Relaxed structures from a DFT study of these cases:
- trichloro(cyclopentadienyl)hafnium adsorbed on bare Pt(111)
- the reaction HfCpCl3 → Hf(C5H5)Cl2* + Cl* (HfCpCl3 = trichloro(cyclopentadienyl)hafnium) on bare Pt(111)
- the reaction HfCpCl3 → HfCl3* + C5H5* (HfCpCl3 = trichloro(cyclopentadienyl)hafnium) on bare Pt(111)
- the reaction HfCpCl3 → C5H4Cl3Hf* + H* (by C-H scission; HfCpCl3 = trichloro(cyclopentadienyl)hafnium) on bare Pt(111)

They can include metastable forms and reference structures, such as a clean host or a free molecule. Learned potentials proposed many of the starting structures, and made any amorphous part.

A slab (C5Cl3H5HfPt64), relaxed in r2SCAN+rVV10 with the first 32 atoms held:
78
Lattice="11.1024 0 0 -5.5512 9.615 0 0 0 27.5" pbc="T T F"
Pt 0 1.602 6
Pt 2.776 1.602 6
Pt 5.551 1.602 6
Pt 8.327 1.602 6
Pt -1.388 4.006 6
Pt 1.388 4.006 6
Pt 4.163 4.006 6
Pt 6.939 4.006 6
Pt -2.776 6.41 6
Pt 0 6.41 6
Pt 2.776 6.41 6
Pt 5.551 6.41 6
Pt -4.163 8.814 6
Pt -1.388 8.814 6
Pt 1.388 8.814 6
Pt 4.163 8.814 6
Pt 1.388 0.801 8.266
Pt 4.163 0.801 8.266
Pt 6.939 0.801 8.266
Pt 9.715 0.801 8.266
Pt 0 3.205 8.266
Pt 2.776 3.205 8.266
Pt 5.551 3.205 8.266
Pt 8.327 3.205 8.266
Pt -1.388 5.609 8.266
Pt 1.388 5.609 8.266
Pt 4.163 5.609 8.266
Pt 6.939 5.609 8.266
Pt -2.776 8.012 8.266
Pt 0 8.012 8.266
Pt 2.776 8.012 8.266
Pt 5.551 8.012 8.266
Pt 1.394 2.397 10.485
Pt 4.166 2.394 10.498
Pt 6.937 2.393 10.499
Pt 9.713 2.391 10.495
Pt 0.006 4.817 10.524
Pt 2.782 4.823 10.522
Pt 5.552 4.801 10.497
Pt 8.327 4.802 10.5
Pt -1.369 7.205 10.52
Pt 6.937 7.21 10.491
Pt -2.769 9.609 10.492
Pt 0.018 9.599 10.511
Pt 2.772 9.592 10.543
Pt 5.535 9.596 10.516
Pt 1.4 7.199 10.601
Pt 4.144 7.21 10.565
Pt 0.019 1.612 12.77
Pt 2.781 1.592 12.796
Pt 5.544 1.601 12.795
Pt 8.319 1.621 12.786
Pt -1.403 3.972 12.773
Pt 1.398 3.953 12.767
Pt 4.185 3.968 12.777
Pt 6.942 3.987 12.793
Pt -2.796 6.398 12.769
Pt 5.59 6.373 12.774
Pt -4.131 8.804 12.774
Pt -1.402 8.837 12.784
Pt -0.035 6.379 12.855
Pt 2.795 6.361 12.939
Pt 4.198 8.826 12.852
Pt 1.354 8.872 12.908
Cl -0.149 6.381 15.226
Cl 4.226 8.932 15.224
Hf 1.78 8.099 15.312
Cl 3.033 5.95 15.435
H 5.718 1.249 15.502
C 6.135 0.535 16.2
H 8.206 1.283 16.485
H -1.086 8.716 16.492
C 7.447 0.553 16.72
C -0.077 9.018 16.724
C 0.824 8.34 17.588
C 2.044 9.052 17.585
H 0.617 7.429 18.13
H 2.941 8.784 18.125

A slab (C5Cl3H5HfPt64), relaxed in r2SCAN+rVV10 with the first 32 atoms held:
78
Lattice="11.1024 0 0 -5.5512 9.615 0 0 0 27.5" pbc="T T F"
Pt 0 1.602 6
Pt 2.776 1.602 6
Pt 5.551 1.602 6
Pt 8.327 1.602 6
Pt -1.388 4.006 6
Pt 1.388 4.006 6
Pt 4.163 4.006 6
Pt 6.939 4.006 6
Pt -2.776 6.41 6
Pt 0 6.41 6
Pt 2.776 6.41 6
Pt 5.551 6.41 6
Pt -4.163 8.814 6
Pt -1.388 8.814 6
Pt 1.388 8.814 6
Pt 4.163 8.814 6
Pt 1.388 0.801 8.266
Pt 4.163 0.801 8.266
Pt 6.939 0.801 8.266
Pt 9.715 0.801 8.266
Pt 0 3.205 8.266
Pt 2.776 3.205 8.266
Pt 5.551 3.205 8.266
Pt 8.327 3.205 8.266
Pt -1.388 5.609 8.266
Pt 1.388 5.609 8.266
Pt 4.163 5.609 8.266
Pt 6.939 5.609 8.266
Pt -2.776 8.012 8.266
Pt 0 8.012 8.266
Pt 2.776 8.012 8.266
Pt 5.551 8.012 8.266
Pt 0.001 0.008 10.492
Pt 5.557 0.003 10.497
Pt 8.334 0.006 10.498
Pt -1.383 2.426 10.512
Pt 1.384 2.422 10.52
Pt 4.168 2.406 10.5
Pt 6.949 2.407 10.498
Pt -2.754 4.814 10.542
Pt 2.764 4.807 10.524
Pt 5.562 4.813 10.495
Pt -4.14 7.206 10.516
Pt 1.37 7.209 10.523
Pt 4.165 7.219 10.485
Pt -2.773 9.613 10.49
Pt 0.004 4.823 10.601
Pt -1.377 7.195 10.565
Pt -0.014 1.579 12.783
Pt 2.796 1.589 12.768
Pt 5.566 1.613 12.793
Pt 8.331 1.596 12.796
Pt 4.2 4.009 12.773
Pt 6.926 3.988 12.785
Pt -2.806 6.434 12.85
Pt 2.816 6.445 12.769
Pt 5.532 6.421 12.769
Pt -4.173 8.846 12.773
Pt 1.409 8.85 12.779
Pt 4.169 8.823 12.796
Pt -1.374 8.865 12.774
Pt -1.422 3.948 12.91
Pt 1.432 3.992 12.855
Pt 0.032 6.451 12.94
Cl 1.488 3.885 15.228
Cl -2.914 6.39 15.217
Hf -0.957 4.696 15.315
Cl 0.264 6.859 15.445
H 8.826 1.785 15.52
C 9.1 2.571 16.211
H 7.275 3.838 16.261
C 8.28 3.651 16.606
H 0.09 2.055 16.739
C -0.754 2.715 16.852
C -2.083 4.457 17.511
C -0.8 3.883 17.658
H -2.432 5.364 17.981
H 0.006 4.269 18.265

A slab (C5Cl3H5HfPt64), relaxed in r2SCAN+rVV10 with the first 32 atoms held:
78
Lattice="11.1024 0 0 -5.5512 9.615 0 0 0 27.5" pbc="T T F"
Pt 0 1.602 6
Pt 2.776 1.602 6
Pt 5.551 1.602 6
Pt 8.327 1.602 6
Pt -1.388 4.006 6
Pt 1.388 4.006 6
Pt 4.163 4.006 6
Pt 6.939 4.006 6
Pt -2.776 6.41 6
Pt 0 6.41 6
Pt 2.776 6.41 6
Pt 5.551 6.41 6
Pt -4.163 8.814 6
Pt -1.388 8.814 6
Pt 1.388 8.814 6
Pt 4.163 8.814 6
Pt 1.388 0.801 8.266
Pt 4.163 0.801 8.266
Pt 6.939 0.801 8.266
Pt 9.715 0.801 8.266
Pt 0 3.205 8.266
Pt 2.776 3.205 8.266
Pt 5.551 3.205 8.266
Pt 8.327 3.205 8.266
Pt -1.388 5.609 8.266
Pt 1.388 5.609 8.266
Pt 4.163 5.609 8.266
Pt 6.939 5.609 8.266
Pt -2.776 8.012 8.266
Pt 0 8.012 8.266
Pt 2.776 8.012 8.266
Pt 5.551 8.012 8.266
Pt 2.785 0 10.501
Pt 5.55 0.024 10.526
Pt 8.325 0.01 10.521
Pt 1.4 2.404 10.495
Pt 4.188 2.408 10.545
Pt 9.704 2.401 10.521
Pt -0.002 4.812 10.489
Pt 2.794 4.798 10.515
Pt 5.555 4.792 10.54
Pt 8.313 4.803 10.513
Pt -4.157 7.208 10.501
Pt -1.387 7.216 10.508
Pt 1.384 7.218 10.491
Pt 4.167 7.204 10.495
Pt -5.544 9.612 10.5
Pt 6.942 2.4 10.571
Pt 0.036 1.598 12.764
Pt 2.778 1.578 12.782
Pt 8.358 1.594 12.846
Pt -1.373 4.035 12.778
Pt 1.364 4.01 12.764
Pt 4.153 4.018 12.841
Pt -2.77 6.408 12.797
Pt -0.004 6.414 12.794
Pt 2.764 6.432 12.765
Pt 5.58 6.429 12.779
Pt -4.143 8.808 12.791
Pt -1.379 8.813 12.801
Pt 1.37 8.79 12.782
Pt 4.187 8.789 12.762
Pt 6.957 4.011 12.879
Pt 5.551 1.579 12.958
Cl 8.428 1.486 15.194
Cl 4.033 4.026 15.189
Hf 6.035 2.416 15.448
H 3.415 0.704 15.725
H 0.142 8.907 15.674
Cl 7.172 4.383 16.193
C 5.485 0.138 16.316
C 4.284 0.88 16.344
C 6.378 0.719 17.251
C 4.437 1.92 17.297
H 7.378 0.379 17.463
H 3.694 2.659 17.548
C 5.732 1.822 17.855
H 6.158 2.484 18.592

A slab (C5Cl3H5HfPt64), relaxed in r2SCAN+rVV10 with the first 32 atoms held:
78
Lattice="11.1024 0 0 -5.5512 9.615 0 0 0 27.5" pbc="T T F"
Pt 0 1.602 6
Pt 2.776 1.602 6
Pt 5.551 1.602 6
Pt 8.327 1.602 6
Pt -1.388 4.006 6
Pt 1.388 4.006 6
Pt 4.163 4.006 6
Pt 6.939 4.006 6
Pt -2.776 6.41 6
Pt 0 6.41 6
Pt 2.776 6.41 6
Pt 5.551 6.41 6
Pt -4.163 8.814 6
Pt -1.388 8.814 6
Pt 1.388 8.814 6
Pt 4.163 8.814 6
Pt 1.388 0.801 8.266
Pt 4.163 0.801 8.266
Pt 6.939 0.801 8.266
Pt 9.715 0.801 8.266
Pt 0 3.205 8.266
Pt 2.776 3.205 8.266
Pt 5.551 3.205 8.266
Pt 8.327 3.205 8.266
Pt -1.388 5.609 8.266
Pt 1.388 5.609 8.266
Pt 4.163 5.609 8.266
Pt 6.939 5.609 8.266
Pt -2.776 8.012 8.266
Pt 0 8.012 8.266
Pt 2.776 8.012 8.266
Pt 5.551 8.012 8.266
Pt 0.013 0.006 10.495
Pt 2.8 0.007 10.544
Pt 8.315 0.001 10.524
Pt -1.386 2.413 10.485
Pt 1.412 2.399 10.513
Pt 6.921 2.402 10.523
Pt -2.768 4.816 10.5
Pt 0.001 4.817 10.491
Pt 2.779 4.805 10.49
Pt 5.557 4.811 10.498
Pt -4.152 7.215 10.5
Pt -1.383 7.237 10.517
Pt 1.384 7.228 10.517
Pt 4.169 7.214 10.5
Pt 5.555 0.016 10.601
Pt 4.175 2.388 10.564
Pt -0.019 1.616 12.767
Pt 2.751 1.628 12.844
Pt 8.368 1.639 12.771
Pt -1.382 4.018 12.797
Pt 1.38 4.039 12.771
Pt 6.962 4.043 12.78
Pt 4.181 4.057 12.775
Pt -2.769 6.407 12.801
Pt -0.014 6.387 12.781
Pt 2.799 6.397 12.765
Pt 5.569 6.421 12.794
Pt -4.173 8.797 12.783
Pt 1.432 8.802 12.847
Pt 4.202 8.818 12.771
Pt 5.586 1.644 12.941
Pt -1.416 8.761 12.931
Cl 2.622 1.576 15.206
Cl 1.462 8.662 15.207
Hf -0.968 9.522 15.344
Cl 5.82 2.049 15.478
H -3.494 7.691 15.74
H -1.133 6.419 15.787
C -2.641 7.96 16.347
C -1.396 7.289 16.373
C -2.558 9.061 17.232
C -0.549 7.977 17.275
H 2.203 0.15 17.436
H 0.466 7.708 17.515
C -1.259 9.086 17.793
H 4.669 0.196 18.499

A slab (C5Cl3H5HfPt64), relaxed in r2SCAN+rVV10 with the first 32 atoms held:
78
Lattice="11.1024 0 0 -5.5512 9.615 0 0 0 27.5" pbc="T T F"
Pt 0 1.602 6
Pt 2.776 1.602 6
Pt 5.551 1.602 6
Pt 8.327 1.602 6
Pt -1.388 4.006 6
Pt 1.388 4.006 6
Pt 4.163 4.006 6
Pt 6.939 4.006 6
Pt -2.776 6.41 6
Pt 0 6.41 6
Pt 2.776 6.41 6
Pt 5.551 6.41 6
Pt -4.163 8.814 6
Pt -1.388 8.814 6
Pt 1.388 8.814 6
Pt 4.163 8.814 6
Pt 1.388 0.801 8.266
Pt 4.163 0.801 8.266
Pt 6.939 0.801 8.266
Pt 9.715 0.801 8.266
Pt 0 3.205 8.266
Pt 2.776 3.205 8.266
Pt 5.551 3.205 8.266
Pt 8.327 3.205 8.266
Pt -1.388 5.609 8.266
Pt 1.388 5.609 8.266
Pt 4.163 5.609 8.266
Pt 6.939 5.609 8.266
Pt -2.776 8.012 8.266
Pt 0 8.012 8.266
Pt 2.776 8.012 8.266
Pt 5.551 8.012 8.266
Pt 8.325 0.003 10.489
Pt -1.392 2.409 10.491
Pt 1.391 2.396 10.494
Pt 4.17 2.4 10.5
Pt 6.94 2.407 10.507
Pt -2.777 4.83 10.524
Pt -0.003 4.818 10.522
Pt 2.782 4.805 10.5
Pt 5.56 4.808 10.501
Pt -4.14 7.214 10.546
Pt 1.377 7.208 10.522
Pt 4.175 7.211 10.496
Pt -5.533 9.604 10.514
Pt -2.772 9.598 10.541
Pt -0.014 9.609 10.513
Pt -1.384 7.208 10.574
Pt -0.012 1.623 12.764
Pt 2.803 1.621 12.778
Pt 5.556 1.599 12.796
Pt 8.323 1.604 12.793
Pt -1.405 3.98 12.782
Pt 1.411 3.98 12.763
Pt 4.182 4 12.792
Pt 6.946 4.003 12.799
Pt 0.03 6.398 12.849
Pt 2.811 6.404 12.766
Pt 5.551 6.383 12.785
Pt -4.176 8.824 12.842
Pt 1.403 8.84 12.778
Pt 4.139 8.814 12.765
Pt -1.371 8.817 12.882
Pt -2.78 6.381 12.953
Cl 0.112 6.295 15.201
Cl -4.287 8.851 15.188
Hf -2.286 7.22 15.428
H 7.902 4.172 15.558
H 5.987 5.997 15.982
Cl -1.141 9.208 16.123
C 7.956 5.001 16.251
C 6.945 5.958 16.481
H -1.11 4.79 17.118
C -2.04 5.333 17.069
C -3.677 6.88 17.447
C -2.367 6.495 17.808
H -4.212 7.738 17.824
H -1.721 7.011 18.502

A slab (C5Cl3H5HfPt64), relaxed in r2SCAN+rVV10 with the first 32 atoms held:
78
Lattice="11.1024 0 0 -5.5512 9.615 0 0 0 27.5" pbc="T T F"
Pt 0 1.602 6
Pt 2.776 1.602 6
Pt 5.551 1.602 6
Pt 8.327 1.602 6
Pt -1.388 4.006 6
Pt 1.388 4.006 6
Pt 4.163 4.006 6
Pt 6.939 4.006 6
Pt -2.776 6.41 6
Pt 0 6.41 6
Pt 2.776 6.41 6
Pt 5.551 6.41 6
Pt -4.163 8.814 6
Pt -1.388 8.814 6
Pt 1.388 8.814 6
Pt 4.163 8.814 6
Pt 1.388 0.801 8.266
Pt 4.163 0.801 8.266
Pt 6.939 0.801 8.266
Pt 9.715 0.801 8.266
Pt 0 3.205 8.266
Pt 2.776 3.205 8.266
Pt 5.551 3.205 8.266
Pt 8.327 3.205 8.266
Pt -1.388 5.609 8.266
Pt 1.388 5.609 8.266
Pt 4.163 5.609 8.266
Pt 6.939 5.609 8.266
Pt -2.776 8.012 8.266
Pt 0 8.012 8.266
Pt 2.776 8.012 8.266
Pt 5.551 8.012 8.266
Pt 1.399 2.419 10.535
Pt 4.182 2.393 10.52
Pt 6.932 2.397 10.519
Pt 9.71 2.39 10.498
Pt 0.009 4.797 10.504
Pt 2.78 4.793 10.54
Pt 5.547 4.812 10.549
Pt 8.313 4.796 10.506
Pt -1.389 7.209 10.487
Pt 1.4 7.215 10.532
Pt 4.16 7.192 10.514
Pt 6.923 7.2 10.523
Pt -5.549 9.612 10.486
Pt -2.76 9.61 10.485
Pt 2.754 9.598 10.53
Pt 0.033 9.6 10.57
Pt -0.022 6.403 12.743
Pt 4.181 8.827 12.744
Pt 5.56 1.542 12.848
Pt -0.003 1.578 12.783
Pt 2.778 1.555 12.785
Pt 8.352 1.58 12.789
Pt -1.401 3.987 12.768
Pt 4.138 3.985 12.845
Pt 6.987 3.991 12.828
Pt -2.755 6.399 12.778
Pt -4.138 8.823 12.773
Pt -1.391 8.8 12.796
Pt 1.377 3.978 12.864
Pt 2.779 6.382 12.856
Pt 5.566 6.429 12.856
Pt 1.405 8.769 13.014
H 5.562 3.191 13.706
C 1.645 8.365 14.948
Cl 1.278 4.267 15.243
Cl 5.372 6.635 15.237
H -0.144 7.115 15.441
H 3.624 9.286 15.435
Hf 2.875 6.23 15.533
C 0.793 7.554 15.757
C 2.774 8.696 15.754
C 1.371 7.431 17.046
C 2.594 8.138 17.045
Cl 3.609 4.966 17.407
H 0.959 6.876 17.876
H 3.283 8.217 17.872

A slab (C5Cl3H5HfPt64), relaxed in r2SCAN+rVV10 with the first 32 atoms held:
78
Lattice="11.1024 0 0 -5.5512 9.615 0 0 0 27.5" pbc="T T F"
Pt 0 1.603 6
Pt 2.776 1.603 6
Pt 5.551 1.603 6
Pt 8.327 1.603 6
Pt -1.388 4.006 6
Pt 1.388 4.006 6
Pt 4.163 4.006 6
Pt 6.939 4.006 6
Pt -2.776 6.41 6
Pt 0 6.41 6
Pt 2.776 6.41 6
Pt 5.551 6.41 6
Pt -4.163 8.814 6
Pt -1.388 8.814 6
Pt 1.388 8.814 6
Pt 4.163 8.814 6
Pt 1.388 0.801 8.266
Pt 4.163 0.801 8.266
Pt 6.939 0.801 8.266
Pt 9.715 0.801 8.266
Pt 0 3.205 8.266
Pt 2.776 3.205 8.266
Pt 5.551 3.205 8.266
Pt 8.327 3.205 8.266
Pt -1.388 5.609 8.266
Pt 1.388 5.609 8.266
Pt 4.163 5.609 8.266
Pt 6.939 5.609 8.266
Pt -2.776 8.012 8.266
Pt 0 8.012 8.266
Pt 2.776 8.012 8.266
Pt 5.551 8.012 8.266
Pt 5.548 0.021 10.516
Pt 1.375 2.402 10.495
Pt 4.163 2.421 10.53
Pt 6.916 2.421 10.54
Pt 9.695 2.427 10.538
Pt -0.025 4.79 10.521
Pt -1.392 7.195 10.48
Pt 1.393 7.184 10.486
Pt 4.173 7.173 10.518
Pt 6.92 7.178 10.515
Pt -2.779 9.602 10.481
Pt 2.767 9.602 10.475
Pt 5.539 9.602 10.487
Pt 2.806 4.775 10.554
Pt 8.285 4.779 10.58
Pt 5.549 4.806 10.687
Pt 2.711 1.549 12.749
Pt -4.183 8.811 12.746
Pt 4.131 8.777 12.745
Pt 5.5 1.55 12.847
Pt 8.321 1.505 12.757
Pt -0.021 1.553 12.781
Pt 1.343 3.98 12.789
Pt -2.749 6.441 12.792
Pt -0.003 6.405 12.774
Pt 2.736 6.369 12.798
Pt -1.396 8.786 12.765
Pt 1.371 8.765 12.773
Pt -1.396 3.955 12.911
Pt 5.52 6.315 12.944
Pt 4.05 3.928 13.036
Pt 6.952 3.853 13.068
C 5.416 2.16 14.8
C 4.285 3.131 15.03
C 6.644 2.962 15.103
Hf 7.569 5.809 15.064
H 7.562 2.429 15.327
H 3.295 2.736 15.255
Cl 5.47 7.128 15.294
H 5.345 1.218 15.359
Cl -1.532 4.278 15.387
C 4.812 4.124 15.941
C 6.183 4.003 16.043
H 4.201 4.833 16.483
Cl -2.561 7.202 16.696
H 6.763 4.385 16.889
